Relaxed structures: Ibam V6Si5(010) on R-3c RhF3(10-14)

1 cell of V6Si5(010) on 1 of RhF3(10-14), with [001] along [1-210]; the film is strained by +0.9% and −3.5% in the plane and +1.5% along its normal. The learned potential PET-MAD placed the film on the substrate, for up to three pairs of terminations. DFT then relaxed up to 6 Å on each side of the interface, with the rest of the substrate held and the rest of the film rigid, and the same atoms of each slab alone.

The interface (54 F, 18 Rh, 20 Si and 24 V atoms), relaxed in r2SCAN+rVV10:
116
Lattice="4.8371 0 0 0 7.1814 0 0 0 53.76" pbc="T T F"
F 3.459 3.343 7.348
F 1.372 6.933 7.348
F 3.993 0.888 8.346
F 0.84 4.48 8.354
Rh 4.826 2.694 8.455
Rh 0.004 6.284 8.453
F 1.623 1.929 9.366
F 3.206 5.517 9.363
F 4.049 3.052 10.217
F 0.783 6.638 10.217
F 3.248 0.526 11.095
Rh 2.424 2.323 11.108
F 1.585 4.116 11.094
Rh 2.409 5.913 11.106
F 0.801 1.613 11.989
F 4.033 5.204 11.99
F 3.21 2.725 12.896
F 1.627 6.316 12.896
F 4.001 0.201 13.757
Rh 0 1.996 13.757
F 0.836 3.792 13.757
Rh 0 5.587 13.757
F 1.627 1.267 14.619
F 3.21 4.858 14.619
F 4.046 2.393 15.529
F 0.791 5.983 15.529
Rh 2.419 1.663 16.39
F 1.583 3.459 16.39
Rh 2.419 5.254 16.39
F 3.254 7.05 16.39
F 0.791 0.934 17.252
F 4.046 4.525 17.252
F 3.21 2.06 18.162
F 1.627 5.651 18.162
Rh 0 1.331 19.023
F 0.836 3.126 19.023
Rh 0 4.922 19.023
F 4.001 6.717 19.023
F 1.627 0.602 19.885
F 3.21 4.192 19.885
F 4.046 1.727 20.795
F 0.791 5.318 20.795
Rh 2.419 0.998 21.657
F 1.583 2.793 21.657
Rh 2.419 4.589 21.657
F 3.254 6.384 21.657
F 0.791 0.269 22.518
F 4.046 3.86 22.518
F 3.21 1.395 23.428
F 1.627 4.985 23.428
Rh 0 0.665 24.29
F 0.836 2.461 24.29
Rh 0 4.256 24.29
F 4.001 6.052 24.29
F 3.21 3.527 25.151
F 1.627 7.118 25.151
F 4.04 1.065 26.041
F 0.787 4.642 26.059
F 3.221 5.739 26.838
Rh 2.404 0.358 26.935
Rh 2.42 3.926 26.918
F 1.571 2.144 26.972
F 4.004 3.249 27.856
F 0.878 6.929 27.97
F 3.201 0.873 28.669
F 1.661 4.195 28.68
F 3.921 5.449 29.193
Rh 4.677 3.751 29.762
Rh 4.559 7.157 29.937
F 0.663 1.895 30.086
F 2.103 5.887 30.614
Si 0.802 5.184 31.444
Si 3.372 3.673 31.633
F 2.04 0.914 31.841
V 3.59 6.773 31.811
V 0.957 2.669 31.863
V 0.782 0.032 33.28
V 3.289 1.811 33.273
V 2.068 4.548 33.655
V 4.492 4.586 33.689
Si 0.824 2.438 34.276
Si 3.262 6.654 34.272
Si 3.284 3.161 35.367
Si 0.877 5.941 35.386
V 2.075 0.964 35.825
V 4.491 0.956 35.826
V 0.869 3.744 36.502
V 3.28 5.359 36.515
V 3.287 2.737 37.717
V 0.87 6.374 37.717
Si 3.292 0.269 37.819
Si 0.866 1.66 37.822
Si 2.079 4.556 38.816
Si 4.498 4.554 38.821
Si 0.871 0.266 39.818
Si 3.287 1.66 39.815
V 0.87 2.737 39.922
V 3.288 6.372 39.917
V 3.287 3.76 41.148
V 0.872 5.349 41.15
V 2.079 0.965 41.8
V 4.497 0.965 41.798
Si 0.872 3.144 42.271
Si 3.289 5.965 42.266
Si 3.289 2.444 43.362
Si 0.87 6.666 43.362
V 2.082 4.557 43.951
V 4.498 4.555 43.952
V 3.29 0.145 44.34
V 0.873 1.783 44.344
V 3.288 2.869 45.741
V 0.87 6.231 45.739
Si 0.869 3.63 46.001
Si 3.291 5.482 46.002
Si 2.08 0.958 46.482
Si 4.498 0.961 46.483

The strained slab of Ibam V6Si5(010) alone (20 Si and 24 V atoms), relaxed in r2SCAN+rVV10:
44
Lattice="4.8371 0 0 0 7.1814 0 0 0 28" pbc="T T F"
Si 3.006 3.855 6.566
Si 1.202 5.516 6.565
V 0.587 2.977 6.892
V 3.62 6.395 6.892
V 0.888 0.229 8.173
V 3.32 1.961 8.173
V 4.522 4.686 8.554
V 2.104 4.686 8.774
Si 0.894 2.543 9.19
Si 3.313 6.829 9.191
Si 3.354 3.267 10.309
Si 0.853 6.105 10.309
V 2.103 1.096 10.767
V 4.523 1.096 10.759
V 0.911 3.878 11.426
V 3.297 5.494 11.426
V 3.312 2.868 12.654
V 0.895 6.504 12.654
Si 3.317 0.4 12.756
Si 0.891 1.79 12.759
Si 2.104 4.686 13.754
Si 4.523 4.685 13.758
Si 0.895 0.397 14.755
Si 3.312 1.791 14.752
V 0.895 2.867 14.859
V 3.313 6.503 14.854
V 3.312 3.891 16.085
V 0.897 5.48 16.087
V 2.104 1.095 16.737
V 4.522 1.095 16.735
Si 0.897 3.275 17.208
Si 3.314 6.096 17.203
Si 3.313 2.575 18.299
Si 0.894 6.796 18.299
V 2.107 4.688 18.888
V 4.523 4.686 18.889
V 3.315 0.276 19.277
V 0.898 1.913 19.281
V 3.312 3 20.678
V 0.895 6.362 20.676
Si 0.894 3.761 20.938
Si 3.316 5.612 20.939
Si 2.105 1.089 21.419
Si 4.523 1.091 21.42

The interface (54 F, 18 Rh, 20 Si and 24 V atoms), relaxed in r2SCAN+rVV10:
116
Lattice="4.8371 0 0 0 7.1814 0 0 0 53.76" pbc="T T F"
F 0.694 2.489 6.971
F 1.481 6.884 7.685
F 4.023 0.888 8.621
F 0.854 4.483 8.64
Rh 0.029 2.668 8.698
Rh 0.046 6.296 8.726
F 1.658 2.009 9.57
F 3.222 5.536 9.616
F 4.034 3.061 10.517
F 0.796 6.673 10.491
F 3.247 0.551 11.348
Rh 2.417 2.352 11.381
F 1.585 4.142 11.379
Rh 2.419 5.931 11.369
F 0.792 1.61 12.246
F 4.041 5.216 12.246
F 3.21 2.725 13.154
F 1.627 6.316 13.154
F 4.001 0.201 14.016
Rh 0 1.996 14.016
F 0.836 3.792 14.016
Rh 0 5.587 14.016
F 1.627 1.267 14.878
F 3.21 4.858 14.878
F 4.046 2.393 15.788
F 0.791 5.983 15.788
Rh 2.419 1.663 16.649
F 1.583 3.459 16.649
Rh 2.419 5.254 16.649
F 3.254 7.05 16.649
F 0.791 0.934 17.511
F 4.046 4.525 17.511
F 3.21 2.06 18.421
F 1.627 5.651 18.421
Rh 0 1.331 19.282
F 0.836 3.126 19.282
Rh 0 4.922 19.282
F 4.001 6.717 19.282
F 1.627 0.602 20.144
F 3.21 4.192 20.144
F 4.046 1.727 21.054
F 0.791 5.318 21.054
Rh 2.419 0.998 21.915
F 1.583 2.793 21.915
Rh 2.419 4.589 21.915
F 3.254 6.384 21.915
F 0.791 0.269 22.777
F 4.046 3.86 22.777
F 3.21 1.395 23.687
F 1.627 4.985 23.687
Rh 0 0.665 24.548
F 0.836 2.461 24.548
Rh 0 4.256 24.548
F 4.001 6.052 24.548
F 3.21 3.527 25.41
F 1.627 7.118 25.41
F 4.037 1.055 26.315
F 0.785 4.654 26.303
F 1.591 2.129 27.064
Rh 2.403 0.326 27.172
Rh 2.406 3.93 27.187
F 3.242 5.721 27.275
F 0.801 6.745 28.023
F 3.965 3.274 28.152
F 3.198 0.775 28.946
F 1.594 4.331 28.928
F 0.912 1.77 29.428
Rh 4.817 0.141 29.91
Rh 0.055 3.423 30.084
F 3.952 5.244 30.423
F 1.773 6.797 30.636
Si 3.952 1.769 31.714
Si 1.531 3.161 31.872
V 3.792 4.356 32.236
V 1.503 0.54 32.252
F 0.355 5.92 32.308
V 1.685 5.078 33.584
V 3.975 6.889 33.629
V 0.356 2.385 33.991
V 2.766 2.38 33.968
Si 1.592 0.281 34.627
Si 3.987 4.487 34.633
Si 3.958 1.016 35.708
Si 1.566 3.786 35.698
V 0.348 5.995 36.159
V 2.763 5.98 36.153
V 1.54 1.585 36.84
V 3.983 3.205 36.857
V 3.974 0.578 38.046
V 1.557 4.214 38.045
Si 3.978 5.291 38.148
Si 1.553 6.682 38.15
Si 0.348 2.395 39.15
Si 2.766 2.396 39.145
Si 1.558 5.288 40.146
Si 3.974 6.682 40.144
V 3.975 4.213 40.246
V 1.557 0.577 40.25
V 3.974 1.601 41.477
V 1.559 3.189 41.478
V 0.347 5.987 42.127
V 2.766 5.987 42.128
Si 1.559 0.985 42.6
Si 3.976 3.806 42.595
Si 3.976 0.285 43.691
Si 1.556 4.506 43.69
V 0.348 2.396 44.281
V 2.769 2.397 44.28
V 3.977 5.167 44.668
V 1.56 6.805 44.672
V 3.975 0.71 46.07
V 1.557 4.072 46.068
Si 1.556 1.47 46.33
Si 3.978 3.322 46.33
Si 0.348 5.983 46.812
Si 2.767 5.98 46.81

The interface (54 F, 18 Rh, 20 Si and 24 V atoms), relaxed in r2SCAN+rVV10:
116
Lattice="4.8371 0 0 0 7.1814 0 0 0 53.76" pbc="T T F"
F 0.785 2.162 7.129
F 4.013 5.749 7.139
F 3.984 0.779 8.728
F 0.839 4.372 8.725
Rh 0.007 2.562 8.772
Rh 4.819 6.154 8.769
F 1.643 1.957 9.668
F 3.193 5.538 9.672
F 0.849 6.67 10.545
F 3.989 3.077 10.551
F 3.252 0.557 11.455
Rh 2.408 2.35 11.464
F 1.583 4.148 11.451
Rh 2.428 5.941 11.463
F 0.787 1.609 12.329
F 4.048 5.204 12.33
F 3.21 2.725 13.234
F 1.627 6.316 13.234
F 4.001 0.201 14.096
Rh 0 1.996 14.096
F 0.836 3.792 14.096
Rh 0 5.587 14.096
F 1.627 1.267 14.957
F 3.21 4.858 14.957
F 4.046 2.393 15.867
F 0.791 5.983 15.867
Rh 2.419 1.663 16.729
F 1.583 3.459 16.729
Rh 2.419 5.254 16.729
F 3.254 7.05 16.729
F 0.791 0.934 17.59
F 4.046 4.525 17.59
F 3.21 2.06 18.5
F 1.627 5.651 18.5
Rh 0 1.331 19.362
F 0.836 3.126 19.362
Rh 0 4.922 19.362
F 4.001 6.717 19.362
F 1.627 0.602 20.224
F 3.21 4.192 20.224
F 4.046 1.727 21.133
F 0.791 5.318 21.133
Rh 2.419 0.998 21.995
F 1.583 2.793 21.995
Rh 2.419 4.589 21.995
F 3.254 6.384 21.995
F 0.791 0.269 22.857
F 4.046 3.86 22.857
F 3.21 1.395 23.767
F 1.627 4.985 23.767
Rh 0 0.665 24.628
F 0.836 2.461 24.628
Rh 0 4.256 24.628
F 4.001 6.052 24.628
F 3.21 3.527 25.49
F 1.627 7.118 25.49
F 4.058 1.069 26.39
F 0.772 4.62 26.392
F 1.574 2.068 27.249
Rh 2.452 0.301 27.252
Rh 2.381 3.866 27.26
F 3.241 5.666 27.262
F 0.853 6.716 28.068
F 3.944 3.229 28.219
F 3.376 0.845 29.006
F 1.533 4.013 29.013
F 3.594 5.617 29.863
F 1.25 1.436 30.033
Rh 4.832 7.096 29.971
Rh 4.6 3.419 30.202
F 1.469 5.793 30.634
V 0.689 1.961 31.815
Si 3.064 3.051 31.779
Si 0.887 4.574 31.768
V 3.433 5.588 31.836
F 2.009 0.315 32.054
V 3.288 1.134 33.383
V 0.639 6.56 33.363
V 1.963 3.859 33.83
V 4.36 3.846 33.851
Si 0.758 1.754 34.358
Si 3.183 5.954 34.354
Si 3.172 2.445 35.487
Si 0.739 5.247 35.481
V 1.968 0.257 35.911
V 4.392 0.259 35.907
V 0.762 3.039 36.622
V 3.171 4.655 36.618
V 3.178 2.033 37.813
V 0.761 5.669 37.812
Si 0.757 0.956 37.917
Si 3.182 6.746 37.915
Si 1.97 3.851 38.912
Si 4.389 3.85 38.917
Si 3.178 0.956 39.91
Si 0.761 6.744 39.913
V 0.761 2.032 40.017
V 3.179 5.668 40.013
V 3.178 3.056 41.243
V 0.763 4.645 41.245
V 1.97 0.26 41.895
V 4.388 0.261 41.894
Si 0.763 2.44 42.367
Si 3.18 5.261 42.362
Si 3.179 1.74 43.457
Si 0.76 5.962 43.457
V 1.973 3.853 44.047
V 4.389 3.851 44.048
V 0.764 1.078 44.439
V 3.181 6.622 44.435
V 3.178 2.165 45.836
V 0.761 5.527 45.835
Si 0.759 2.926 46.097
Si 3.181 4.777 46.097
Si 1.971 0.254 46.577
Si 4.389 0.256 46.578
